Relaxed structures from a DFT study of these cases:
- the reaction N-H* + Hf(OtBu)4 → N-Hf(OtBu)3* + tBuOH (Hf(OtBu)4 = tetrakis(tert-butoxo)hafnium) on amorphous Si3N4 with 4.3 NH2 and 4.3 NH per nm²
- tetrakis(tert-butoxo)hafnium adsorbed on amorphous Si3N4 with 4.3 NH2 and 4.3 NH per nm²

They can include metastable forms and reference structures, such as a clean host or a free molecule. Learned potentials proposed many of the starting structures, and made any amorphous part.

A slab (C16H92HfN92O4Si62), relaxed in r2SCAN+rVV10 with the first 78 atoms held:
267
Lattice="14.8504 0 0 -0.2059 15.6823 0 0 0 32.5" pbc="T T F"
H 13.02 4.703 6
H 5.492 12.544 6
H 11.577 2.737 6.169
H 2.224 5.796 6.18
H 4.048 10.578 6.169
H 9.546 13.637 6.18
H 4.895 0.087 6.398
H 6.408 2.757 6.418
H 12.217 7.928 6.398
H 13.73 10.598 6.418
H 0.223 4.558 6.589
H 7.545 12.399 6.589
H 4.157 3.87 6.727
H 11.479 11.711 6.727
H 0.017 7.137 6.786
H 7.34 14.978 6.786
Si 12.192 3.86 6.898
Si 4.664 11.701 6.898
H 9.923 7.277 7.009
H 2.395 15.118 7.009
H 13.265 0.943 7.178
H 5.736 8.784 7.178
N 12.342 7.451 7.282
N 4.814 15.292 7.282
H 1.965 1.413 7.474
N 8.97 2.868 7.483
N 0.587 4.529 7.536
Si 2.178 5.07 7.478
H 9.287 9.254 7.474
N 1.441 10.709 7.483
N 7.909 12.37 7.536
Si 9.501 12.911 7.478
N 3.631 4.099 7.553
H 8.647 6.42 7.608
H 5.314 6.986 7.606
N 10.953 11.94 7.553
H 1.118 14.262 7.608
H 12.636 14.827 7.606
Si 7.124 2.7 7.714
N 10.98 4.927 7.706
Si 14.446 10.541 7.714
N 3.452 12.768 7.706
N 5.484 6.014 7.828
N 12.807 13.855 7.828
Si 10.975 6.671 7.867
Si 13.918 7.426 7.882
Si 3.447 14.512 7.867
Si 6.389 15.267 7.882
N 8.33 5.551 8.019
N 0.802 13.392 8.019
N 13.073 3.293 8.276
N 5.545 11.134 8.276
N 2.119 1.667 8.433
Si 9.514 4.366 8.401
N 9.441 9.508 8.433
Si 1.986 12.207 8.401
N 6.909 1.189 8.522
Si 13.011 1.568 8.501
N 14.232 9.03 8.522
Si 5.483 9.41 8.501
Si 4.238 5.205 8.708
Si 11.56 13.046 8.708
Si 14.318 4.451 8.774
Si 6.811 5.541 8.783
N 2.79 6.118 8.84
Si 6.79 12.292 8.774
Si 14.133 13.382 8.783
N 10.112 13.959 8.84
Si 9.845 1.893 8.914
N 6.641 3.792 8.904
Si 2.317 9.734 8.914
N 13.964 11.633 8.904
N 11.346 1.037 8.985
N 3.818 8.878 8.985
N 14.023 6.166 9.137
N 6.495 14.007 9.137
N 10.729 7.092 9.543
N 3.201 14.934 9.543
Si 3.137 1.025 9.629
N 14.389 1.17 9.556
Si 0.962 2.194 9.614
Si 10.463 8.869 9.629
N 6.861 9.01 9.559
Si 8.286 10.037 9.617
N 9.848 3.393 9.784
Si 2.901 7.545 9.837
N 2.331 11.23 9.788
Si 10.227 15.387 9.838
N 9.03 0.712 9.897
N 1.499 8.55 9.891
N 4.621 1.685 9.997
Si 5.541 3.096 10.038
N 0.45 3.792 9.995
N 11.947 9.525 10.001
Si 12.866 10.939 10.042
N 7.773 11.634 9.997
Si 7.381 1.084 10.215
Si 14.704 8.929 10.221
N 4.678 4.535 10.343
N 6.423 6.385 10.316
N 12.001 12.378 10.343
N 13.741 14.234 10.314
N 2.146 1.867 10.809
Si 13.804 6.343 10.823
N 9.473 9.708 10.81
Si 6.274 14.185 10.825
Si 14.518 0.038 10.897
Si 6.987 7.873 10.894
N 6.787 2.482 11.095
Si 11.026 6.259 11.105
N 14.102 10.323 11.109
Si 3.498 14.097 11.097
N 6.359 0.113 11.251
N 12.517 5.324 11.287
N 13.681 7.95 11.257
N 4.984 13.165 11.268
Si 10.17 3.413 11.439
Si 5.723 5.369 11.509
N 3.52 7.365 11.455
Si 2.651 11.251 11.451
Si 13.046 13.214 11.509
N 10.848 15.216 11.456
Si 4.928 1.014 11.611
Si 0.704 4.34 11.618
N 0.4 5.976 11.588
N 8.429 7.309 11.615
Si 12.256 8.862 11.62
Si 8.027 12.186 11.622
N 7.719 13.82 11.595
N 0.903 15.151 11.61
N 11.692 2.642 11.781
N 9.955 5.091 11.759
N 4.18 10.502 11.835
N 2.429 12.931 11.752
N 11.082 7.67 12.148
N 3.552 15.513 12.135
N 2.306 4.326 12.243
N 9.629 12.175 12.248
N 13.701 0.764 12.263
Si 11.956 0.942 12.269
Si 2.69 2.66 12.264
N 6.162 8.585 12.262
Si 4.41 8.787 12.274
Si 10.013 10.509 12.266
Si 12.725 3.927 12.357
N 7.166 4.752 12.377
Si 8.519 5.784 12.425
Si 5.207 11.825 12.397
N 14.49 12.602 12.369
Si 0.997 13.625 12.417
N 9.084 2.674 12.536
Si 7.438 3.069 12.543
Si 3.108 5.92 12.536
H 0.564 6.475 12.456
N 1.549 10.482 12.512
Si 10.429 13.773 12.543
H 7.867 14.307 12.475
N 4.34 2.337 12.582
N 14.39 3.467 12.573
N 11.655 10.171 12.596
Si -0.087 10.916 12.562
N 6.87 11.306 12.576
Si 2.15 0.113 12.834
Si 9.466 7.96 12.839
N 4.758 5.658 12.898
N 12.076 13.5 12.892
H 9.451 1.975 13.169
Si 7.161 9.725 13.217
N 1.629 1.694 13.324
Si 14.71 1.884 13.26
N 8.937 9.542 13.317
H 1.968 9.933 13.255
H 12.144 10.465 13.437
H 4.791 2.59 13.455
H 5.087 5.171 13.719
H 12.408 13.049 13.732
N 2.142 6.476 13.83
N 9.454 14.375 13.813
N 11.4 0.971 13.92
N 8.999 6.639 13.88
N 3.812 8.756 13.908
N 1.492 14.476 13.865
N 6.74 2.483 14.027
N 12.178 4.236 13.985
H 11.228 4.591 14.024
N 4.779 12.418 13.957
N 14.062 10.405 14.054
H 3.865 12.835 14.06
H 6.808 1.485 14.19
H 2.176 7.42 14.179
H 9.687 15.278 14.207
H 11.515 1.906 14.302
H 1.633 5.823 14.402
H 4.066 7.912 14.411
H 4.225 9.529 14.421
H 14.181 9.451 14.373
H 11.893 0.323 14.526
H 12.767 4.889 14.485
H 9.048 13.724 14.466
H 9.579 6.259 14.613
H 2.054 14.101 14.613
H 14.092 7.048 14.738
H 5.003 11.825 14.744
H 7.09 2.959 14.849
N 6.504 9.676 14.82
N 14.235 1.765 14.911
H 14.193 11.019 14.853
H 14.015 13.473 14.986
H 11.676 7.353 15.14
H 13.435 2.315 15.193
H 6.412 8.735 15.187
H 9.413 11.242 15.392
H 0.158 1.944 15.537
H 7.079 10.198 15.471
H 14.249 5.593 15.744
C 14.246 6.687 15.759
C 13.646 13.831 15.948
H 12.559 13.704 15.992
H 13.879 14.897 15.992
H 11.567 5.879 16.132
H 0.375 7.023 16.103
H 1.291 12.618 16.08
C 11.773 6.953 16.153
C 9.246 11.797 16.318
H 9.88 12.687 16.315
H 8.2 12.12 16.352
H 8.966 9.092 16.578
C 13.172 7.229 16.696
H 11.025 7.434 16.788
O 13.349 8.633 16.773
O 13.908 11.687 16.962
C 0.962 13.104 17.002
H 1.322 14.135 17.004
C 14.292 13.055 17.086
O 10.966 10.603 17.441
C 8.8 9.628 17.515
C 9.594 10.93 17.525
H 7.73 9.82 17.628
Hf 12.828 10.256 17.701
H 1.404 12.57 17.846
H 13.234 5.546 18.071
C 13.338 6.633 18.091
H 9.119 8.994 18.346
C 13.812 13.579 18.435
H 14.322 6.884 18.491
H 12.722 13.514 18.5
H 14.098 14.624 18.572
H 12.58 7.039 18.765
C 9.365 11.695 18.825
H 9.969 12.605 18.835
H 8.315 11.975 18.935
H 14.245 12.989 19.246
O 13.121 10.076 19.583
H 9.652 11.078 19.679
H 12.143 7.986 20.897
H 14.61 8.422 20.992
H 10.997 9.337 20.95
C 13.072 9.935 20.991
H 0.367 10.076 21.173
H 11.861 11.707 21.216
C 11.947 8.964 21.339
H 13.602 11.999 21.345
C 14.418 9.39 21.457
C 12.8 11.306 21.601
H 11.856 8.842 22.42
H 14.434 9.265 22.541
H 12.733 11.241 22.689

A slab (C16H92HfN92O4Si62), relaxed in r2SCAN+rVV10 with the first 78 atoms held:
267
Lattice="14.8504 0 0 -0.2059 15.6823 0 0 0 32.5" pbc="T T F"
H 13.02 4.703 6
H 5.492 12.544 6
H 11.577 2.737 6.169
H 2.224 5.796 6.18
H 4.048 10.578 6.169
H 9.546 13.637 6.18
H 4.895 0.087 6.398
H 6.408 2.757 6.418
H 12.217 7.928 6.398
H 13.73 10.598 6.418
H 0.223 4.558 6.589
H 7.545 12.399 6.589
H 4.157 3.87 6.727
H 11.479 11.711 6.727
H 0.017 7.137 6.786
H 7.34 14.978 6.786
Si 12.192 3.86 6.898
Si 4.664 11.701 6.898
H 9.923 7.277 7.009
H 2.395 15.118 7.009
H 13.265 0.943 7.178
H 5.736 8.784 7.178
N 12.342 7.451 7.282
N 4.814 15.292 7.282
H 1.965 1.413 7.474
N 8.97 2.868 7.483
N 0.587 4.529 7.536
Si 2.178 5.07 7.478
H 9.287 9.254 7.474
N 1.441 10.709 7.483
N 7.909 12.37 7.536
Si 9.501 12.911 7.478
N 3.631 4.099 7.553
H 8.647 6.42 7.608
H 5.314 6.986 7.606
N 10.953 11.94 7.553
H 1.118 14.262 7.608
H 12.636 14.827 7.606
Si 7.124 2.7 7.714
N 10.98 4.927 7.706
Si 14.446 10.541 7.714
N 3.452 12.768 7.706
N 5.484 6.014 7.828
N 12.807 13.855 7.828
Si 10.975 6.671 7.867
Si 13.918 7.426 7.882
Si 3.447 14.512 7.867
Si 6.389 15.267 7.882
N 8.33 5.551 8.019
N 0.802 13.392 8.019
N 13.073 3.293 8.276
N 5.545 11.134 8.276
N 2.119 1.667 8.433
Si 9.514 4.366 8.401
N 9.441 9.508 8.433
Si 1.986 12.207 8.401
N 6.909 1.189 8.522
Si 13.011 1.568 8.501
N 14.232 9.03 8.522
Si 5.483 9.41 8.501
Si 4.238 5.205 8.708
Si 11.56 13.046 8.708
Si 14.318 4.451 8.774
Si 6.811 5.541 8.783
N 2.79 6.118 8.84
Si 6.79 12.292 8.774
Si 14.133 13.382 8.783
N 10.112 13.959 8.84
Si 9.845 1.893 8.914
N 6.641 3.792 8.904
Si 2.317 9.734 8.914
N 13.964 11.633 8.904
N 11.346 1.037 8.985
N 3.818 8.878 8.985
N 14.023 6.166 9.137
N 6.495 14.007 9.137
N 10.729 7.092 9.543
N 3.201 14.934 9.543
Si 3.138 1.026 9.628
N 14.388 1.167 9.559
Si 0.962 2.193 9.616
Si 10.461 8.867 9.629
N 6.858 9.01 9.564
Si 8.285 10.034 9.616
N 9.857 3.391 9.787
Si 2.904 7.547 9.838
N 2.336 11.232 9.788
Si 10.224 15.386 9.837
N 9.028 0.71 9.892
N 1.5 8.55 9.892
N 4.622 1.683 10
Si 5.542 3.094 10.037
N 0.444 3.788 10
N 11.945 9.525 9.999
Si 12.865 10.936 10.039
N 7.774 11.633 9.994
Si 7.382 1.084 10.216
Si 14.704 8.924 10.217
N 4.677 4.532 10.339
N 6.419 6.387 10.316
N 12 12.375 10.343
N 13.741 14.227 10.315
N 2.148 1.866 10.808
Si 13.798 6.343 10.825
N 9.47 9.706 10.809
Si 6.27 14.184 10.822
Si 14.513 0.032 10.895
Si 6.984 7.874 10.901
N 6.789 2.483 11.094
Si 11.021 6.259 11.101
N 14.112 10.324 11.093
Si 3.495 14.099 11.1
N 6.357 0.112 11.255
N 12.506 5.323 11.27
N 13.679 7.953 11.253
N 4.98 13.164 11.263
Si 10.181 3.414 11.447
Si 5.717 5.369 11.505
N 3.523 7.376 11.459
Si 2.658 11.257 11.452
Si 13.044 13.21 11.51
N 10.839 15.207 11.456
Si 4.925 1.013 11.616
Si 0.699 4.34 11.624
N 0.389 5.973 11.593
N 8.425 7.309 11.62
Si 12.249 8.854 11.616
Si 8.029 12.181 11.617
N 7.715 13.815 11.591
N 0.897 15.151 11.615
N 11.707 2.653 11.816
N 9.951 5.093 11.757
N 4.183 10.505 11.841
N 2.427 12.935 11.762
N 11.075 7.671 12.141
N 3.547 15.512 12.142
N 2.304 4.33 12.245
N 9.632 12.17 12.237
N 13.688 0.746 12.263
Si 11.937 0.943 12.268
Si 2.689 2.665 12.262
N 6.162 8.585 12.274
Si 4.413 8.79 12.286
Si 10.015 10.503 12.263
Si 12.728 3.974 12.389
N 7.16 4.753 12.378
Si 8.517 5.783 12.427
Si 5.216 11.826 12.396
N 14.487 12.594 12.373
Si 0.99 13.625 12.425
N 9.084 2.659 12.522
Si 7.444 3.07 12.541
Si 3.096 5.93 12.532
H 0.55 6.455 12.475
N 1.557 10.494 12.516
Si -0.082 10.91 12.54
Si 10.427 13.761 12.54
H 7.85 14.302 12.471
N 4.339 2.338 12.586
N 14.392 3.466 12.588
N 11.664 10.177 12.585
N 6.877 11.301 12.574
Si 2.142 0.118 12.838
Si 9.467 7.957 12.842
N 4.746 5.652 12.891
N 12.078 13.503 12.899
Si 14.691 1.88 13.226
H 9.494 2.052 13.223
Si 7.169 9.722 13.231
H 1.96 9.893 13.226
N 1.617 1.704 13.316
N 8.946 9.543 13.32
H 4.786 2.586 13.462
H 12.122 10.432 13.454
H 5.056 5.094 13.675
H 12.408 13.013 13.718
N 2.105 6.534 13.786
N 9.465 14.308 13.844
N 11.33 0.919 13.901
N 9.004 6.637 13.879
N 3.823 8.779 13.928
N 1.469 14.483 13.879
N 6.746 2.494 14.03
N 12.26 4.534 13.951
H 11.311 4.87 14.044
N 14.07 10.342 14.027
N 4.808 12.432 13.953
H 2.23 7.483 14.109
H 3.89 12.831 14.086
H 6.832 1.5 14.211
H 14.179 9.353 14.222
H 9.486 15.253 14.19
H 11.577 0.073 14.404
H 11.749 1.688 14.416
H 4.192 9.592 14.412
H 8.918 13.66 14.386
H 1.763 5.928 14.515
H 4.099 7.97 14.479
H 9.572 6.261 14.624
H 2.046 14.098 14.611
H 12.512 3.932 14.723
H 5.091 11.878 14.749
N 14.045 1.801 14.833
H 7.081 2.992 14.845
H 14.252 7.081 14.77
N 6.532 9.676 14.84
H 14.4 10.854 14.836
H 6.039 6.42 14.999
H 13.926 0.848 15.159
H 6.277 8.755 15.176
H 0.153 4.763 15.372
H 3.893 4.899 15.413
H 2.454 11.191 15.431
H 14.635 2.281 15.503
H 7.161 10.09 15.516
H 12.795 6.754 15.696
C 13.806 7.158 15.764
H 7.004 5.274 15.929
C 6.345 6.142 16.009
H 13.75 8.208 16.062
H 4.957 3.765 16.273
H 2.275 12.704 16.349
C 4.338 4.658 16.38
C 14.715 4.905 16.416
H 6.935 6.962 16.426
C 2.115 11.624 16.375
H 4.745 10.714 16.542
H 1.044 11.441 16.48
H 13.74 4.433 16.554
O 1.117 6.911 16.746
C 14.647 6.387 16.775
C 5.145 5.847 16.9
O 4.298 6.994 16.891
H 0.589 4.403 17.064
H 3.521 4.427 17.071
C 4.363 11.221 17.431
H 4.605 12.284 17.363
O 2.611 9.612 17.549
Hf 2.643 7.696 17.636
C 2.858 11.002 17.554
H 13.061 6.192 18.246
C 14.086 6.561 18.184
C 5.605 5.588 18.332
H 4.873 10.803 18.302
H 6.259 4.714 18.377
H 14.088 7.619 18.46
H 6.154 6.452 18.711
H 14.7 6.016 18.904
C 2.336 11.574 18.87
H 2.498 12.652 18.918
H 4.744 5.412 18.981
H 1.267 11.377 18.968
O 2.563 7.161 19.471
H 2.854 11.109 19.711
H 1.444 9.121 20.825
C 2.555 7.272 20.883
H 3.959 8.911 20.869
H 4.711 7.311 20.993
H 0.434 7.672 20.96
H 3.27 5.251 21.146
H 1.506 5.399 21.111
C 3.866 7.919 21.319
C 1.365 8.136 21.289
C 2.427 5.867 21.462
H 3.91 8.026 22.404
H 1.325 8.264 22.372
H 2.407 5.896 22.553

A slab (C16H92HfN92O4Si62), relaxed in r2SCAN+rVV10 with the first 78 atoms held:
267
Lattice="14.8504 0 0 -0.2059 15.6823 0 0 0 32.5" pbc="T T F"
H 13.02 4.703 6
H 5.492 12.544 6
H 11.577 2.737 6.169
H 2.224 5.796 6.18
H 4.048 10.578 6.169
H 9.546 13.637 6.18
H 4.895 0.087 6.398
H 6.408 2.757 6.418
H 12.217 7.928 6.398
H 13.73 10.598 6.418
H 0.223 4.558 6.589
H 7.545 12.399 6.589
H 4.157 3.87 6.727
H 11.479 11.711 6.727
H 0.017 7.137 6.786
H 7.34 14.978 6.786
Si 12.192 3.86 6.898
Si 4.664 11.701 6.898
H 9.923 7.277 7.009
H 2.395 15.118 7.009
H 13.265 0.943 7.178
H 5.736 8.784 7.178
N 12.342 7.451 7.282
N 4.814 15.292 7.282
H 1.965 1.413 7.474
N 8.97 2.868 7.483
N 0.587 4.529 7.536
Si 2.178 5.07 7.478
H 9.287 9.254 7.474
N 1.441 10.709 7.483
N 7.909 12.37 7.536
Si 9.501 12.911 7.478
N 3.631 4.099 7.553
H 8.647 6.42 7.608
H 5.314 6.986 7.606
N 10.953 11.94 7.553
H 1.118 14.262 7.608
H 12.636 14.827 7.606
Si 7.124 2.7 7.714
N 10.98 4.927 7.706
Si 14.446 10.541 7.714
N 3.452 12.768 7.706
N 5.484 6.014 7.828
N 12.807 13.855 7.828
Si 10.975 6.671 7.867
Si 13.918 7.426 7.882
Si 3.447 14.512 7.867
Si 6.389 15.267 7.882
N 8.33 5.551 8.019
N 0.802 13.392 8.019
N 13.073 3.293 8.276
N 5.545 11.134 8.276
N 2.119 1.667 8.433
Si 9.514 4.366 8.401
N 9.441 9.508 8.433
Si 1.986 12.207 8.401
N 6.909 1.189 8.522
Si 13.011 1.568 8.501
N 14.232 9.03 8.522
Si 5.483 9.41 8.501
Si 4.238 5.205 8.708
Si 11.56 13.046 8.708
Si 14.318 4.451 8.774
Si 6.811 5.541 8.783
N 2.79 6.118 8.84
Si 6.79 12.292 8.774
Si 14.133 13.382 8.783
N 10.112 13.959 8.84
Si 9.845 1.893 8.914
N 6.641 3.792 8.904
Si 2.317 9.734 8.914
N 13.964 11.633 8.904
N 11.346 1.037 8.985
N 3.818 8.878 8.985
N 14.023 6.166 9.137
N 6.495 14.007 9.137
N 10.729 7.092 9.543
N 3.201 14.934 9.543
Si 3.14 1.026 9.628
N 14.389 1.171 9.558
Si 0.964 2.196 9.615
Si 10.461 8.868 9.628
N 6.86 9.008 9.56
Si 8.285 10.034 9.616
N 9.858 3.392 9.787
Si 2.901 7.545 9.838
N 2.332 11.233 9.788
Si 10.225 15.386 9.836
N 9.029 0.71 9.893
N 1.499 8.551 9.893
N 4.624 1.684 9.997
Si 5.544 3.095 10.039
N 0.446 3.792 9.999
N 11.946 9.526 9.998
Si 12.865 10.938 10.041
N 7.771 11.63 9.995
Si 7.382 1.083 10.216
Si 14.703 8.928 10.219
N 4.677 4.533 10.343
N 6.42 6.384 10.316
N 12.001 12.377 10.344
N 13.74 14.231 10.314
N 2.151 1.871 10.806
Si 13.798 6.344 10.824
N 9.471 9.707 10.807
Si 6.271 14.184 10.823
Si 14.517 0.034 10.893
Si 6.986 7.872 10.896
N 6.792 2.482 11.093
Si 11.021 6.26 11.102
N 14.106 10.324 11.102
Si 3.496 14.102 11.101
N 6.358 0.112 11.253
N 12.51 5.326 11.28
N 13.679 7.953 11.255
N 4.98 13.166 11.268
Si 10.182 3.414 11.446
Si 5.721 5.367 11.51
N 3.518 7.37 11.457
Si 2.656 11.261 11.451
Si 13.044 13.215 11.511
N 10.847 15.208 11.453
Si 4.928 1.014 11.614
Si 0.705 4.345 11.622
N 0.394 5.979 11.594
N 8.427 7.306 11.614
Si 12.25 8.858 11.616
Si 8.027 12.181 11.618
N 7.716 13.814 11.589
N 0.902 15.155 11.609
N 11.709 2.653 11.813
N 9.956 5.091 11.763
N 4.183 10.505 11.828
N 2.427 12.939 11.761
N 11.073 7.674 12.137
N 3.549 15.516 12.14
N 2.309 4.334 12.239
N 9.632 12.17 12.24
N 13.695 0.751 12.263
Si 11.944 0.943 12.267
Si 2.694 2.669 12.258
N 6.161 8.586 12.264
Si 4.412 8.79 12.269
Si 10.013 10.503 12.263
Si 12.732 3.969 12.389
N 7.164 4.749 12.375
Si 8.517 5.781 12.425
Si 5.212 11.824 12.395
N 14.488 12.601 12.369
Si 0.992 13.631 12.425
N 9.087 2.657 12.522
Si 7.446 3.066 12.541
Si 3.106 5.926 12.543
H 0.53 6.47 12.471
N 1.557 10.503 12.52
Si -0.083 10.917 12.548
Si 10.426 13.765 12.534
H 7.865 14.298 12.469
N 4.343 2.341 12.581
N 14.399 3.473 12.589
N 11.66 10.175 12.591
N 6.874 11.302 12.578
Si 2.145 0.123 12.835
Si 9.463 7.956 12.84
N 4.757 5.663 12.898
N 12.076 13.501 12.903
Si 14.699 1.884 13.225
H 9.492 2.042 13.219
Si 7.166 9.721 13.223
H 1.964 9.889 13.217
N 1.623 1.709 13.313
N 8.939 9.54 13.313
H 12.136 10.471 13.437
H 4.797 2.596 13.451
H 5.088 5.184 13.723
H 12.409 13.001 13.717
N 9.431 14.345 13.801
N 11.348 0.919 13.906
N 2.151 6.47 13.851
N 8.989 6.637 13.878
N 3.798 8.773 13.896
N 1.468 14.494 13.874
N 6.748 2.49 14.028
N 12.269 4.49 13.973
N 14.071 10.353 14.035
N 4.794 12.41 13.958
H 11.289 4.709 14.1
H 3.87 12.797 14.083
H 6.837 1.498 14.216
H 2.155 7.419 14.188
H 14.126 9.351 14.182
H 9.539 15.277 14.171
H 11.621 0.084 14.414
H 11.746 1.704 14.413
H 1.596 5.828 14.391
H 4.031 7.938 14.423
H 4.181 9.56 14.411
H 9.003 13.687 14.431
H 9.557 6.264 14.623
H 2.028 14.115 14.623
H 12.589 3.875 14.712
H 5.054 11.822 14.739
N 14.062 1.812 14.837
H 7.058 2.998 14.846
H 11.747 6.959 14.787
N 6.525 9.652 14.834
H 14.43 10.803 14.874
H 12.173 8.648 15.067
H 10.421 11.631 15.069
H 13.915 0.863 15.161
H 14.029 6.106 15.186
H 6.367 8.704 15.156
H 1.864 11.731 15.266
H 14.624 7.768 15.386
H 14.676 2.266 15.504
H 7.141 10.101 15.503
C 11.859 7.723 15.557
C 14.202 6.907 15.91
H 1.953 9.328 15.903
H 10.894 7.913 16.036
C 9.91 11.477 16.022
H 8.931 11.962 15.967
H 11.611 13.631 15.995
H 9.759 10.403 16.146
C 2.063 12.036 16.297
H 3.136 12.214 16.402
H 1.529 12.967 16.497
C 12.89 7.29 16.59
H 0.084 6.581 16.654
H 12.153 5.267 16.774
C 2.218 9.612 16.923
C 11.064 13.514 16.933
H 10.152 14.111 16.875
H 3.308 9.654 16.991
O 0.184 10.846 17.134
O 11.961 11.325 17.209
C 10.742 12.04 17.168
C 1.594 10.96 17.269
C 12.364 6.123 17.418
O 13.135 8.378 17.467
H 1.855 8.84 17.606
H 11.683 13.9 17.746
H 11.445 6.412 17.932
Hf 13.37 10.225 17.924
H 13.101 5.825 18.167
C 10.023 11.854 18.502
H 9.076 12.398 18.519
H 9.817 10.794 18.67
C 1.922 11.357 18.704
H 3 11.462 18.844
H 1.445 12.308 18.951
H 10.649 12.219 19.318
H 1.555 10.599 19.4
O 13.425 10.32 19.842
H 13.162 7.782 20.508
H 11.587 8.576 20.632
C 12.568 8.479 21.102
H 0.397 9.005 21.237
C 13.257 9.838 21.165
H 11.423 10.938 21.453
C 14.638 9.714 21.8
H 0.291 10.683 21.797
C 12.401 10.845 21.926
H 12.882 11.825 21.922
H 12.432 8.062 22.102
H 14.563 9.363 22.831
H 12.258 10.53 22.961
